Relaxed surfaces of PtMgO4H2 (C2/c)

Miller indices refer to the conventional cell with roughly a = 9.8 Å, b = 6.2 Å, c = 5.4 Å, beta = 111.3°. A slab's termination, or an adsorbate's site, needn't be the most stable one. Unless it was free, the lattice is the bulk crystal's, which may come from another functional.

A (100) slab (12 H, 6 Mg, 24 O and 6 Pt atoms), relaxed in r2SCAN:
48
Lattice="5.3909 0 0 0 6.1815 0 0 0 27.5072" pbc="T T F"
H 0.499 2.041 7.194
H 3.195 4.141 7.194
O 0.451 2.281 8.123
O 3.147 3.9 8.123
O 3.101 0.716 8.19
O 0.406 5.466 8.19
Pt 1.343 0.746 9.184
Mg 4.014 2.275 9.154
Mg 1.319 3.907 9.154
Pt 4.038 5.435 9.184
O 4.946 0.74 10.162
O 2.226 2.341 10.151
O 4.922 3.84 10.151
O 2.25 5.441 10.162
H 2.13 2.311 11.147
H 4.826 3.87 11.147
H 4.89 0.829 11.757
H 2.195 5.352 11.757
O 4.791 0.789 12.752
O 2.059 2.356 12.765
O 4.755 3.825 12.765
O 2.096 5.392 12.752
Mg 2.983 0.794 13.754
Pt 0.288 2.336 13.754
Pt 2.983 3.845 13.754
Mg 0.288 5.388 13.754
O 3.907 2.356 14.743
O 1.212 3.825 14.743
O 1.175 0.789 14.755
O 3.871 5.392 14.755
H 1.076 0.829 15.75
H 3.771 5.352 15.75
H 3.836 2.311 16.36
H 1.141 3.87 16.36
O 1.02 0.74 17.346
O 3.716 5.441 17.346
O 3.74 2.341 17.356
O 1.044 3.84 17.356
Pt 4.623 0.746 18.323
Pt 1.928 5.435 18.323
Mg 1.952 2.275 18.353
Mg 4.648 3.907 18.353
O 2.865 0.716 19.317
O 0.17 5.466 19.317
O 0.124 2.281 19.384
O 2.819 3.9 19.384
H 0.076 2.041 20.313
H 2.771 4.141 20.313

A (110) slab (8 H, 4 Mg, 16 O and 4 Pt atoms), relaxed in r2SCAN:
32
Lattice="5.3909 0 0 1.6354 5.5365 0 0 0 25.435" pbc="T T F"
H 1.892 4.983 7.46
O 0.334 0.376 7.7
Mg 4.022 1.147 8.419
O 2.315 2.043 8.718
O 4.723 5.03 9.002
H 2.182 2.85 9.271
Pt 1.349 0.403 9.507
O 4.985 1.23 10.129
O 2.051 4.298 10.205
Pt 5.676 5.096 10.787
H 4.911 2.609 10.931
O 2.271 0.401 11.291
O 4.794 3.412 11.515
Mg 2.978 4.247 12.043
H 2.195 1.689 12.283
O 6.572 5.087 12.632
O 2.089 2.535 12.803
H 4.831 0.396 13.152
Mg 5.684 3.376 13.392
O 3.867 4.21 13.92
O 4.755 1.685 14.144
H 3.751 5.013 14.504
Pt 2.986 2.526 14.648
O 1.22 3.324 15.23
O 2.041 0.856 15.306
Pt 5.678 1.683 15.928
H 6.48 4.772 16.164
O 3.939 2.592 16.433
O 4.712 0.043 16.717
Mg 3.004 0.939 17.016
O 1.302 1.709 17.735
H 1.378 2.639 17.975

A (001) slab (12 H, 6 Mg, 24 O and 6 Pt atoms), relaxed in r2SCAN:
48
Lattice="5.773 0 0 -2.4636 5.221 0 0 0 28.0961" pbc="T T F"
O -0.3 1.087 7.1
O 1.363 3.837 7.235
H 0.603 4.381 7.556
Mg 1.426 1.896 7.748
H 4.155 2.04 7.668
Pt 3.157 4.553 7.77
O 3.39 2.467 8.142
O -0.733 5.114 8.248
O 3.01 4.514 9.74
O 1.29 1.937 9.808
Mg 3.237 2.534 10.192
H 4.112 0.02 10.304
H 0.521 2.398 10.262
Pt -0.942 5.178 10.253
O 3.403 0.567 10.732
O -0.681 3.244 10.774
O 1.257 0.079 12.268
O 2.936 2.739 12.265
H 2.198 3.255 12.7
Mg 3.13 0.743 12.79
H 0.045 0.945 12.844
Pt -0.962 3.377 12.779
O 5.03 1.398 13.264
O 0.882 3.978 13.317
O 2.861 0.919 14.832
O -1.228 3.56 14.779
H 2.072 1.372 15.252
Mg 4.761 1.574 15.306
Pt 0.616 4.16 15.317
H 3.229 4.283 15.397
O 0.861 2.238 15.828
O 2.491 4.798 15.831
O 0.335 4.294 17.322
O 4.488 1.75 17.364
H 3.779 2.297 17.792
Pt 0.597 2.36 17.843
H -0.866 5.14 17.834
Mg 2.19 5.004 17.904
O 0.828 0.38 18.289
O 2.417 3.024 18.356
O 0.387 2.424 19.849
O 2.037 5.071 19.955
Mg 0.692 0.421 20.348
Pt 2.271 2.985 20.326
H 3.736 0.277 20.428
H -0.949 3.157 20.54
O -1.709 3.701 20.861
O 2.418 1.23 20.996

A (22-1) slab (20 H, 10 Mg, 40 O and 10 Pt atoms), relaxed in r2SCAN:
80
Lattice="5.773 0 0 -0.5908 10.6753 0 0 0 25.2043" pbc="T T F"
O 3.992 6.264 7.127
O 2.298 9.015 7.076
O 5.504 3.5 7.199
H 3.196 5.726 7.25
O 1.289 0.856 7.334
H 4.726 2.929 7.408
Mg 4.048 8.128 7.644
H 5.717 0.05 7.707
Mg -0.11 5.463 7.7
H 1.065 8.106 7.746
Pt 3.074 0.086 7.767
Pt 1.498 2.759 7.769
O 3.369 2.099 8.1
O 1.81 4.766 8.102
O 0.302 7.545 8.072
O 4.42 10.13 8.099
O 1.409 2.852 9.731
O 4.001 8.108 9.727
O 2.978 0.165 9.765
O -0.171 5.494 9.752
Mg 3.344 2.167 10.11
Pt 1.677 4.797 10.11
Pt 0.125 7.455 10.116
H 3.281 7.513 10.083
Mg 4.325 10.099 10.137
H 1.601 10.249 10.053
H 4.304 4.73 10.213
H 0.21 1.984 10.325
O 1.961 6.745 10.513
O 5.201 1.434 10.601
O 3.569 4.143 10.556
O 0.441 9.419 10.576
O -0.091 7.4 12.123
O 3.105 2.005 12.172
O 1.5 4.684 12.166
O 4.125 10.037 12.193
H 2.359 1.434 12.518
H 0.717 4.135 12.455
Pt 4.98 1.326 12.628
Mg 3.396 4.004 12.624
Mg 1.786 6.671 12.58
Pt 0.202 9.349 12.576
H 4.466 6.54 12.749
H 2.824 9.241 12.686
O 1.057 0.638 13.012
O 3.682 5.992 13.039
O 2.078 8.67 13.032
O 5.273 3.276 13.082
O 4.742 1.257 14.628
O 1.614 6.533 14.648
O -0.019 9.241 14.604
O 3.222 3.93 14.692
H 4.973 8.691 14.88
H 0.878 5.945 14.992
Mg 0.857 0.576 15.068
H 1.901 3.162 15.121
Pt 5.058 3.22 15.089
Pt 3.505 5.878 15.095
Mg 1.838 8.508 15.094
H 3.582 0.426 15.152
O 2.204 10.51 15.439
O 1.181 2.567 15.477
O 5.353 5.181 15.453
O 3.773 7.824 15.474
O 0.762 0.545 17.105
O 4.88 3.13 17.132
O 3.373 5.91 17.103
O 1.813 8.576 17.104
Pt 3.684 7.916 17.435
Pt 2.109 10.589 17.438
H 4.117 2.569 17.458
Mg 5.292 5.212 17.504
H -0.534 10.625 17.497
Mg 1.134 2.548 17.561
H 0.456 7.746 17.797
O 3.893 9.82 17.87
H 1.986 4.949 17.955
O -0.322 7.176 18.005
O 2.885 1.66 18.128
O 1.191 4.411 18.078

A (10-1) slab (16 H, 8 Mg, 32 O and 8 Pt atoms), relaxed in r2SCAN:
64
Lattice="6.1815 0 0 0 9.4285 0 0 0 24.6165" pbc="T T F"
H 4.285 1.371 6.43
H 4.987 6.086 6.43
O 0.737 0.52 7.097
O 2.354 5.234 7.097
O 4.019 1.003 7.275
O 5.254 5.717 7.275
Mg 2.377 0.418 8.274
Mg 0.714 5.133 8.274
Pt 5.59 0.307 8.359
Pt 3.682 5.021 8.359
O 5.376 4.268 9.404
O 3.896 8.982 9.404
H 5.334 3.291 9.507
O 2.212 4.281 9.508
H 3.939 8.005 9.507
O 0.878 8.995 9.508
H 2.243 2.723 9.803
H 0.848 7.437 9.803
O 5.431 1.59 9.886
O 2.305 1.722 9.889
O 3.841 6.305 9.886
O 0.786 6.436 9.889
Pt 0.778 0.913 11.001
Mg 3.872 0.863 10.984
Pt 2.312 5.627 11.001
Mg 5.4 5.577 10.984
O 2.309 0.146 12.106
O 5.471 0.139 12.113
O 0.781 4.86 12.106
O 3.801 4.854 12.113
H 0.825 3.865 12.221
H 2.265 8.579 12.221
H 3.916 3.274 12.395
H 5.356 7.988 12.395
O 0.711 2.285 12.504
O 3.872 2.279 12.51
O 2.38 6.999 12.504
O 5.4 6.993 12.51
Pt 5.403 1.511 13.615
Mg 2.31 1.561 13.633
Pt 3.869 6.226 13.615
Mg 0.781 6.276 13.633
O 3.877 0.702 14.727
O 0.75 0.834 14.73
O 5.395 5.417 14.727
O 2.34 5.548 14.73
H 5.334 4.416 14.814
H 3.939 9.13 14.814
O 5.303 2.858 15.108
H 2.243 3.847 15.109
O 3.969 7.572 15.108
H 0.848 8.562 15.109
O 2.286 2.871 15.212
O 0.805 7.585 15.212
Mg 3.804 2.006 16.342
Pt 0.591 2.118 16.258
Mg 5.468 6.72 16.342
Pt 2.499 6.832 16.258
O 2.163 1.422 17.342
O 0.928 6.136 17.342
O 5.445 1.905 17.52
O 3.827 6.619 17.52
H 1.897 1.053 18.186
H 1.194 5.767 18.186

A (42-1) slab (24 H, 12 Mg, 48 O and 12 Pt atoms), relaxed in r2SCAN:
96
Lattice="6.6901 0 0 3.1967 12.01 0 0 0 25.3749" pbc="T T F"
H 7.946 4.739 7.207
H 0.664 1.383 7.38
O 4.024 2.28 7.839
O 6.568 1.645 7.87
O 7.254 4.678 7.873
O 7.995 7.672 7.92
O 8.854 10.644 7.916
O 6.331 11.299 7.866
O 4.737 5.369 7.993
O 5.577 8.327 8.032
Pt 7.183 9.503 8.042
Mg 4.754 0.485 8.055
Mg 5.497 3.516 8.082
Pt 6.347 6.557 8.071
H 3.25 2.432 8.406
H 5.538 11.398 8.446
H 4.033 5.541 8.714
H 4.375 8.656 9.003
O 3.694 8.723 9.734
O 4.409 11.692 9.725
O 2.067 2.6 9.801
O 2.924 5.63 9.791
Mg 2.083 7.443 9.774
Pt 9.461 10.537 9.828
Pt 7.071 1.502 9.878
Mg 1.268 4.485 9.862
O 6.898 6.316 9.944
O 7.829 9.363 9.885
O 5.404 0.34 9.972
O 6.196 3.349 9.976
H 6.077 6.437 10.63
H 5.466 3.425 10.663
H 4.249 0.642 10.991
H 6.693 9.553 11.043
O 5.113 6.647 11.644
O 3.512 0.713 11.668
Pt 2.606 2.543 11.735
O 4.263 3.701 11.662
Pt 3.416 5.523 11.734
Mg 4.242 8.513 11.73
O 5.937 9.695 11.665
Mg 5.021 11.55 11.712
O 0.927 1.402 11.796
O 2.527 7.367 11.791
O 3.339 10.374 11.801
O 1.758 4.366 11.852
H 9.272 10.508 12.439
H 8.488 7.447 12.473
H 6.497 1.595 12.936
H 7.281 4.655 12.902
O 7.32 7.737 13.523
O 5.74 1.729 13.574
Mg 4.837 3.589 13.645
O 6.552 4.736 13.584
Pt 5.663 6.58 13.641
Pt 6.473 9.559 13.64
O 8.152 10.7 13.579
Mg 4.058 0.552 13.663
O 3.142 2.408 13.71
O 3.965 5.456 13.731
O 4.816 8.402 13.713
O 5.567 11.389 13.707
H 2.386 2.549 14.332
H 4.83 11.46 14.384
H 3.002 5.666 14.745
H 3.613 8.677 14.712
O 2.181 5.786 15.431
O 2.883 8.754 15.399
O 3.675 11.762 15.403
Pt 6.308 1.565 15.547
O 1.249 2.74 15.49
Mg 7.811 7.617 15.513
Pt 8.697 10.6 15.497
O 4.67 0.41 15.65
O 5.384 3.38 15.641
Mg 6.996 4.659 15.601
O 6.155 6.472 15.584
O 7.012 9.503 15.574
H 4.704 3.447 16.371
H 5.045 6.562 16.661
H 3.541 0.705 16.929
H 5.829 9.671 16.969
Pt 1.895 2.599 17.333
O 3.502 3.775 17.343
Pt 2.732 5.546 17.304
Mg 3.582 8.587 17.293
Mg 4.325 11.618 17.32
O 4.342 6.734 17.381
O 2.748 0.804 17.509
O 6.914 1.459 17.459
O 7.774 4.431 17.455
O 8.515 7.425 17.502
O 5.055 9.822 17.536
O 9.201 10.458 17.505
H 8.415 10.72 17.995
H 7.823 7.364 18.168

A (33-1) slab (24 H, 12 Mg, 48 O and 12 Pt atoms), relaxed in r2SCAN:
96
Lattice="5.773 0 0 -2.118 15.4111 0 0 0 24.6889" pbc="T T F"
H 0.251 1.298 7.252
O 2.523 12.419 7.293
O 5.188 0.901 7.513
H 1.743 11.908 7.61
Mg 2.888 14.334 7.608
O 4.068 9.773 7.849
O -0.1 7.265 7.97
Pt -1.463 11.713 8.001
O -1.055 13.724 8.049
O 1.594 4.58 8.406
Pt 0.075 9.08 8.424
H 2.708 9.051 8.382
O 0.38 11.117 8.455
H 0.8 4.079 8.643
Mg 1.643 6.489 8.7
H 4.427 6.488 8.817
O 2.009 8.527 8.869
O 3.099 1.908 8.986
Mg 3.254 3.89 9.144
O 3.661 5.993 9.222
H 2.37 1.365 9.371
Pt 4.927 1.275 9.527
O 2.562 14.659 9.528
O 5.2 3.277 9.626
O -1.606 12.086 9.931
O 1.017 0.643 10.048
Pt -1.339 14.072 10.018
H 1.284 14.017 10.134
O -0.055 9.461 10.389
Mg 0.318 11.487 10.454
O 0.539 13.506 10.575
H 2.948 11.326 10.675
O 1.553 6.772 10.757
H -0.849 8.931 10.767
Mg 1.881 8.8 10.901
O 2.163 10.843 11.038
O 3.162 4.204 11.16
H 0.822 6.244 11.199
Pt 3.451 6.196 11.254
O 3.764 8.204 11.439
O 4.711 1.573 11.5
Pt 5.008 3.562 11.612
H 1.853 3.48 11.743
O -0.48 5.568 11.747
O -1.557 14.304 12.045
Mg 0.842 0.928 12.061
O 1.114 2.969 12.179
H 3.525 0.826 12.261
H 3.439 13.8 12.428
O 0.078 11.658 12.51
O 2.749 0.322 12.644
Mg 0.349 13.698 12.628
O 1.672 9.058 12.941
H -0.662 11.146 12.946
Pt 1.956 11.064 13.076
O 3.201 6.422 13.25
O 2.254 13.054 13.189
Pt 3.514 8.43 13.434
H 0.369 8.382 13.49
O 3.802 10.422 13.529
O 4.802 3.783 13.651
Mg -0.689 5.826 13.788
H 2.04 5.696 13.922
O -0.362 7.854 13.932
H 4.016 3.3 14.014
O 0.653 1.12 14.114
Mg 0.874 3.14 14.235
O 1.246 5.165 14.3
H 5.68 0.609 14.555
O 0.174 13.984 14.641
Pt 2.531 0.554 14.671
O 2.797 2.54 14.758
O 1.764 11.349 15.063
Pt 2.037 13.351 15.162
O 2.285 15.379 15.161
H -1.179 13.261 15.318
O 3.304 8.634 15.467
Mg 3.71 10.736 15.545
O 3.866 12.719 15.703
O -0.817 6.099 15.82
H 2.538 8.138 15.871
Mg -0.452 8.137 15.989
H 0.392 10.548 16.046
O 0.811 3.509 16.234
Pt 1.116 5.546 16.265
H 4.257 5.575 16.307
O -0.403 10.047 16.283
O 2.246 0.902 16.639
Pt 2.654 2.913 16.688
O 1.291 7.361 16.719
O 2.896 4.854 16.84
Mg 4.077 0.292 17.081
H 5.221 2.718 17.079
O 1.777 13.726 17.176
O 4.441 2.207 17.396
H 0.94 13.328 17.437

A (021) slab (16 H, 8 Mg, 32 O and 8 Pt atoms), relaxed in r2SCAN:
64
Lattice="6.6901 0 0 2.2182 8.6662 0 0 0 24.9115" pbc="T T F"
H 5.153 3.653 6.505
H 7.786 5.949 6.625
O 2.135 2.079 7.193
O 4.825 4.025 7.322
O 7.433 5.968 7.516
O 2.701 8.314 7.45
Mg 3.33 3.308 8.375
Mg 5.721 5.366 8.438
Pt 1.208 1.195 8.501
Pt 7.97 7.657 8.529
O 3.915 4.954 9.54
O 6.18 7.106 9.502
O 6.216 0.63 9.561
O 1.747 2.831 9.627
H 0.953 3.408 9.802
H 3.197 5.567 9.825
H 4.937 8.156 9.758
H 5.062 1.725 9.86
O 4.278 2.325 10.019
O 1.985 0.107 10.073
O 6.463 4.479 10.122
O 1.91 6.625 10.113
Pt 4.774 3.983 11.127
Pt 6.95 6.156 11.11
Mg 2.604 1.825 11.157
Mg 2.517 8.342 11.164
O 5.278 5.65 12.131
O 0.885 1.338 12.22
O 3.128 3.51 12.214
O 7.493 7.821 12.186
H 1.881 4.566 12.426
H 6.746 8.457 12.395
H 6.857 1.978 12.485
H 4.21 6.753 12.517
O 5.61 3.034 12.698
O 7.853 5.206 12.691
O 3.463 7.389 12.725
O 3.459 0.894 12.78
Mg 8.439 6.868 13.748
Pt 1.788 0.388 13.801
Pt 3.963 2.56 13.784
Mg 6.134 4.718 13.755
O 2.275 2.065 14.789
O 6.752 6.437 14.839
O 2.356 8.585 14.799
O 4.46 4.219 14.892
H 5.541 0.976 15.086
H 1.094 3.135 15.109
H 3.676 4.818 15.051
H 6.019 7.053 15.153
O 6.99 3.713 15.285
O 4.823 1.59 15.372
O 2.522 5.914 15.351
O 4.776 8.104 15.409
Pt 7.53 5.349 16.411
Pt 2.985 7.553 16.382
Mg 3.017 1.178 16.474
Mg 5.408 3.235 16.537
O 1.305 0.575 17.395
O 8.255 6.896 17.461
O 3.913 2.519 17.589
O 6.602 4.465 17.719
H 0.952 0.595 18.287
H 3.585 2.891 18.406

A (20-1) slab (12 H, 6 Mg, 24 O and 6 Pt atoms), relaxed in r2SCAN:
48
Lattice="6.1815 0 0 -3.0907 5.9333 0 0 0 28.4918" pbc="T T F"
H 4.277 0.921 6.853
O 0.706 0.388 7.834
O 3.995 0.868 7.768
Mg 2.354 0.838 8.915
Pt 5.568 0.808 9.054
H 2.157 3.615 9.257
O 2.284 2.789 9.739
O -0.733 2.651 9.821
O 3.864 0.655 10.317
O 0.872 0.676 10.398
H 0.79 5.773 10.884
Pt 0.77 2.547 11.13
Mg 3.887 2.538 11.115
H -2.213 5.321 11.333
O 0.728 4.442 11.866
O -2.288 4.474 11.868
O 2.33 2.355 12.442
O -0.712 2.37 12.467
H 2.28 1.514 12.985
Pt -0.752 4.26 13.206
Mg 2.303 4.278 13.195
H 5.369 1.095 13.425
O 2.349 0.213 13.947
O 5.396 0.255 13.967
O 3.876 4.049 14.525
O 0.742 4.09 14.545
H 3.903 3.208 15.067
Mg 0.788 0.025 15.297
Pt 3.843 0.043 15.285
H 0.811 2.789 15.507
O 0.761 1.949 16.05
O 3.802 1.933 16.024
O -0.728 5.794 16.626
O 2.288 5.763 16.624
H 2.213 4.916 17.159
Mg -0.796 1.766 17.377
Pt 2.32 1.756 17.361
H -0.79 4.463 17.608
O 2.219 3.627 18.094
O -0.773 3.648 18.174
O 3.824 1.653 18.671
O 0.806 1.515 18.753
H 0.933 0.688 19.234
Pt 3.704 3.495 19.438
Mg 0.736 3.465 19.577
O -0.904 3.436 20.724
O 2.384 3.916 20.658
H -1.187 3.382 21.639

A (201) slab (16 H, 8 Mg, 32 O and 8 Pt atoms), relaxed in r2SCAN:
64
Lattice="6.1815 0 0 -3.0907 8.3947 0 0 0 27.1404" pbc="T T F"
H 4.14 4.992 7.242
O 3.917 5.432 8.065
O 0.819 5.407 8.165
Pt -0.641 6.733 8.556
Mg 2.343 6.751 8.563
O 0.756 7.994 8.636
H 2.023 2.544 8.738
O -2.231 7.964 8.733
O 2.279 3.068 9.506
H 0.859 0.088 9.576
O -0.684 3.072 9.564
Mg 3.895 4.324 9.819
Pt 0.776 4.394 9.91
H 3.929 0.437 10.044
O -0.751 5.648 10.197
O 2.371 5.66 10.283
O 3.885 0.842 10.964
O 0.741 0.83 11.054
H 2.349 6.1 11.184
Pt -0.749 2.136 11.353
Mg 2.304 2.118 11.39
H -0.856 6.525 11.612
O 0.747 3.424 11.702
O 3.872 3.429 11.683
O -0.788 6.976 12.487
O 2.36 6.955 12.513
H 3.91 3.892 12.568
Pt -2.337 8.271 12.84
Mg 0.8 8.265 12.808
H 0.812 4.253 13.054
O 2.315 1.154 13.199
O 5.438 1.177 13.158
O 0.775 4.722 13.941
O 3.834 4.698 13.982
H 2.279 1.623 14.087
Mg -0.8 6.005 14.332
Pt 2.337 5.999 14.301
H 5.362 1.983 14.572
O -2.36 7.315 14.627
O 0.788 7.294 14.654
O 2.344 2.452 15.438
O -0.781 2.447 15.458
H 0.856 7.746 15.529
Pt 3.84 3.74 15.787
Mg 0.786 3.758 15.751
H -2.349 8.17 15.956
O 2.35 5.046 16.086
O -0.794 5.034 16.176
O 0.719 0.216 16.858
O 3.842 0.227 16.944
H -0.838 5.439 17.096
Pt 2.315 1.481 17.23
Mg 5.377 1.551 17.322
O 0.812 2.807 17.635
O 3.775 2.804 17.577
H 2.232 5.788 17.564
H 1.068 3.332 18.402
O 2.231 6.306 18.408
O -0.756 6.276 18.504
Mg -2.343 7.519 18.578
Pt 0.641 7.537 18.584
O 2.272 0.468 18.975
O 5.355 0.444 19.075
H 5.132 0.884 19.899

A (11-2) slab (20 H, 10 Mg, 40 O and 10 Pt atoms), relaxed in r2SCAN:
80
Lattice="5.773 0 0 -2.373 10.7493 0 0 0 26.322" pbc="T T F"
O 3.49 4.335 7.117
H 4.199 5.007 7.064
Pt 1.665 5.134 7.468
O -0.033 6.006 7.483
O 0.297 8.746 7.864
H 1.156 9.299 8.043
Mg -1.522 9.497 8.103
O 2.434 10.128 8.196
O 5.309 2.061 8.418
H 0.36 2.584 8.557
Mg 3.581 2.978 8.607
O 1.658 3.608 8.651
O 1.987 6.371 8.927
Pt 0.151 7.169 9.132
H 3.35 7.243 9.151
O -1.708 7.901 9.326
O -1.179 10.599 9.715
H 1.945 0.513 9.83
Pt 5.068 0.599 9.759
O 3.23 1.416 9.921
O 3.732 4.068 10.318
Mg 1.798 4.785 10.4
H 4.524 4.663 10.492
O -0.049 5.68 10.509
O 0.436 8.217 10.846
H 1.677 9.263 10.945
Mg -1.427 9.053 11.063
O 2.454 9.857 11.135
O 5.324 1.756 11.461
Pt 3.479 2.511 11.63
H 0.823 2.636 11.631
O 1.583 3.292 11.753
O 2.081 5.954 12.081
H 2.822 6.609 12.231
Pt 0.204 6.756 12.21
O -1.642 7.532 12.424
Mg 5.102 0.246 12.842
O -1.156 10.156 12.768
H 2.005 0.005 12.924
O 3.216 1.056 12.994
O 3.749 3.583 13.328
H -0.814 4.634 13.398
Mg 1.863 4.393 13.48
O -0.025 5.233 13.554
O 0.46 7.856 13.898
Pt -1.386 8.632 14.112
H 1.77 8.779 14.091
O 2.511 9.435 14.241
O 5.381 1.347 14.569
H 0.368 2.003 14.691
Pt 3.486 2.128 14.692
O 1.64 2.883 14.861
O 2.138 5.531 15.187
Mg 0.245 6.335 15.259
H 2.915 6.125 15.377
O 4.155 7.172 15.476
O -1.133 9.708 15.813
H 0.067 10.725 15.83
Mg 2.794 10.604 15.922
O 3.232 0.571 16.004
O 3.735 3.222 16.401
H -0.754 4.125 16.492
Pt 1.896 4.04 16.563
O -0.003 4.79 16.607
O 0.526 7.488 16.996
H 1.241 8.145 17.171
Pt -1.332 8.22 17.19
O 2.605 9.017 17.395
O 5.307 1.031 17.671
Mg 3.383 1.661 17.715
H 0.831 2.055 17.765
O 1.656 2.578 17.904
O 2.157 5.26 18.126
Mg 0.341 5.891 18.219
H 3.436 6.089 18.279
O 4.294 6.643 18.458
O -1.149 9.382 18.839
Pt 2.926 10.254 18.853
O 3.474 0.304 19.205
H 0.392 10.381 19.258

A (131) slab (24 H, 12 Mg, 48 O and 12 Pt atoms), relaxed in r2SCAN:
96
Lattice="6.6901 0 0 -1.4457 12.5435 0 0 0 27.2826" pbc="T T F"
H 1.181 5.956 6.857
O 0.53 6.188 7.52
H 0.639 12.383 7.903
O 2.721 8.316 8.013
O 4.329 10.759 8.254
H 4.31 2.228 8.461
Mg 5.79 5.375 8.596
O 1.731 0.085 8.756
Pt 1.268 7.5 8.944
O 4.063 4.603 9.148
O 4.337 1.843 9.342
Pt 3.436 9.615 9.365
H 3.273 5.085 9.466
Mg -1.196 11.73 9.672
O -0.147 4.021 9.834
O -0.479 6.808 9.869
Mg 2.599 1.142 10.154
O 1.955 6.136 10.24
H 4.971 7.727 10.291
O 1.775 8.845 10.298
Pt 4.795 3.353 10.622
O 4.211 8.249 10.698
H 0.569 9.867 10.8
O 3.943 10.988 10.808
O 0.844 0.54 11.146
O -0.218 10.414 11.066
H 3.141 11.518 11.081
Pt 0.315 5.467 11.159
H 0.127 1.109 11.539
O 3.089 2.648 11.511
O 1.968 12.497 11.587
Mg 2.548 7.563 11.666
O 5.58 2.099 11.975
H 1.919 3.629 12.049
O 5.305 4.771 11.981
Mg 4.808 9.692 12.105
O 1.216 4.199 12.482
Pt 0.286 11.812 12.487
O 0.843 6.867 12.565
H 4.237 5.753 12.658
Pt 3.92 1.405 12.879
H 0.087 7.441 12.889
O 3.484 6.313 13.007
O 3.103 8.971 13.058
Mg 6.163 3.518 13.363
H 2.376 9.542 13.435
O 5.679 8.435 13.481
O 5.343 11.12 13.47
O 2.25 0.696 13.801
O 1.141 10.554 13.812
H 4.108 12.131 13.848
Mg 1.766 5.612 13.92
O 4.827 0.159 14.225
O 4.446 2.817 14.275
H 1.153 1.69 14.394
Pt 4.01 7.725 14.403
H 3.693 3.377 14.625
O 0.396 2.263 14.717
O 0.023 4.931 14.8
Pt -0.492 9.862 14.795
H 6.011 5.501 15.234
Mg 1.676 11.981 15.177
O 2.624 4.36 15.301
O 2.349 7.031 15.308
Mg 5.381 1.567 15.616
H 1.113 8.022 15.743
O 4.516 9.177 15.695
O 4.84 6.483 15.772
Pt 0.925 3.664 16.123
O 0.396 8.591 16.136
H 3.343 10.156 16.202
O 0.012 11.26 16.217
O 2.541 10.686 16.475
H -0.775 11.806 16.482
O 3.719 0.881 16.584
Pt 3.135 5.777 16.66
O 6.155 0.285 16.984
H 2.958 1.403 16.991
O 5.974 2.994 17.042
Mg 5.331 7.989 17.128
O 1.719 2.322 17.413
O 1.386 5.11 17.448
Mg 0.99 9.943 17.611
H 4.656 4.046 17.817
O 3.592 7.287 17.94
Pt 3.048 12.059 17.918
O 3.867 4.527 18.134
Pt -0.029 1.63 18.339
O -0.491 9.045 18.527
Mg 2.14 3.755 18.687
H 3.62 6.902 18.822
O 2.155 10.915 19.029
O 5.209 0.814 19.27
H -0.845 9.291 19.379
O 0.709 2.942 19.763
H 0.059 3.175 20.426
